Relaxed structures: Sr0.5Ca0.5SnO3/LaAl0.75Y0.25O3 on SrTiO3(001)

Each layer is strained to the substrate's lattice, and an alloy is one ordered cell. In a superlattice, the layers' middles were held while the interfaces relaxed.

Bulk Sr0.5Ca0.5SnO3, strained in its (001) plane, started from a⁻a⁻c⁻ tilts (Sr0.5Ca0.5SnO3), relaxed in r2SCAN:
{"group": "P2/c", "cell": {"a": 5.524, "b": 5.524, "c": 8.235, "beta": 90.41}, "sites": [["Ca", "2e", 0, 0.0117, 0.75], ["O", "2e", 0, 0.4387, 0.75], ["O", "2f", 0.5, 0.0414, 0.75], ["O", "4g", 0.1862, 0.1868, 0.0276], ["O", "4g", 0.3086, 0.3091, 0.4815], ["Sn", "2c", 0, 0.5, 0], ["Sn", "2d", 0.5, 0, 0], ["Sr", "2f", 0.5, 0.4973, 0.75]]}

A superlattice of the two layers (8 Al, 6 Ca, 11 La, 72 O, 13 Sn, 7 Sr and 3 Y atoms), relaxed in r2SCAN:
120
Lattice="5.524 0 0 0 5.524 0 -0.0259 0.1918 48.2717" pbc="T T T"
O 4.047 1.206 0.205
O 4.328 4.075 0.265
O 2.404 2.777 1.818
O 0.41 0.15 1.874
La 5.504 2.599 1.865
La 2.788 5.431 1.875
O 3.981 1.011 3.65
O 4.567 3.983 3.651
Al 0.009 0.028 3.939
Y 2.768 2.786 3.96
O 0.966 1.606 4.231
O 1.563 4.581 4.221
La 2.746 0.094 6.024
La 0.007 2.907 6.008
O 5.155 5.497 5.977
O 3.09 2.835 6.093
O 1.377 1.43 7.624
O 1.352 4.21 7.663
Al 5.515 0.07 7.882
Al 2.753 2.832 7.882
O 4.153 1.454 8.101
O 4.128 4.233 8.141
La 2.756 0.041 9.749
O 2.424 2.832 9.676
O 0.339 0.154 9.787
La 5.506 2.758 9.762
O 3.936 1.061 11.562
O 4.568 4.037 11.576
Al 5.51 0.105 11.823
Y 2.748 2.867 11.823
O 0.928 1.697 12.07
O 1.559 4.672 12.085
O 5.157 0.055 13.86
La 2.74 0.168 13.898
La 5.514 2.976 13.885
O 3.071 2.902 13.97
O 1.364 1.508 15.481
O 1.348 4.286 15.527
Al 5.509 0.145 15.739
Al 2.742 2.899 15.753
O 4.142 1.522 15.961
O 4.125 4.302 16.006
O 2.407 2.899 17.535
La 2.761 0.104 17.606
O 0.341 0.237 17.622
La 5.497 2.838 17.611
O 3.979 1.197 19.329
O 4.489 4.169 19.357
Al 5.507 0.19 19.541
Y 2.739 2.945 19.679
O 0.93 1.746 19.914
O 1.459 4.671 19.874
Sr 2.671 0.342 21.644
La 0.013 3.171 21.617
O 3.153 2.927 21.844
O 5.12 5.561 21.763
O 1.064 1.85 23.405
O 1.61 4.581 23.475
Sn 5.477 0.183 23.787
Sn 2.73 2.939 23.848
O 3.841 1.302 24.119
O 4.409 4.03 24.227
O 0.348 0.396 25.823
Ca 5.44 2.713 25.849
O 2.221 2.974 25.844
Sr 2.767 5.507 25.837
O 4.398 4.04 27.451
O 3.838 1.303 27.584
Sn 5.493 0.183 27.851
Sn 2.724 2.951 27.864
O 1.629 4.607 28.124
O 1.05 1.861 28.259
Sr 2.694 0.388 29.887
O 3.209 2.947 29.88
Ca -0.006 3.163 29.885
O 5.132 5.487 29.878
O 1.053 1.873 31.5
O 1.646 4.621 31.669
Sn 5.498 0.192 31.905
Sn 2.736 2.954 31.905
O 3.826 1.286 32.141
O 4.42 4.035 32.311
O 0.32 0.421 33.951
Ca 5.479 2.751 33.951
O 2.275 2.949 33.951
Sr 2.779 5.524 33.951
O 4.42 4.035 35.592
O 3.826 1.286 35.761
Sn 5.498 0.192 35.997
Sn 2.736 2.954 35.997
O 1.646 4.621 36.233
O 1.053 1.873 36.402
Sr 2.693 0.383 38.043
O 3.197 2.959 38.043
Ca -0.007 3.156 38.043
O 5.153 5.487 38.043
O 1.054 1.868 39.671
O 1.642 4.62 39.838
Sn 5.498 0.192 40.093
Sn 2.733 2.955 40.077
O 3.826 1.29 40.322
O 4.416 4.035 40.486
O 0.322 0.423 42.137
Ca 5.465 2.748 42.134
O 2.256 2.959 42.109
Sr 2.773 5.526 42.122
O 4.406 4.052 43.754
O 3.819 1.292 43.908
Sn 2.728 2.954 44.126
Sn 5.488 0.204 44.204
O 1.632 4.614 44.424
O 1.053 1.887 44.573
O 3.234 2.964 46.141
Sr 2.701 0.351 46.217
Ca 0.03 3.191 46.231
O 5.158 5.542 46.247
O 1.111 1.748 47.858
O 1.459 4.56 47.977
Al -0.009 0.211 48.119
Sn 2.736 2.981 48.083
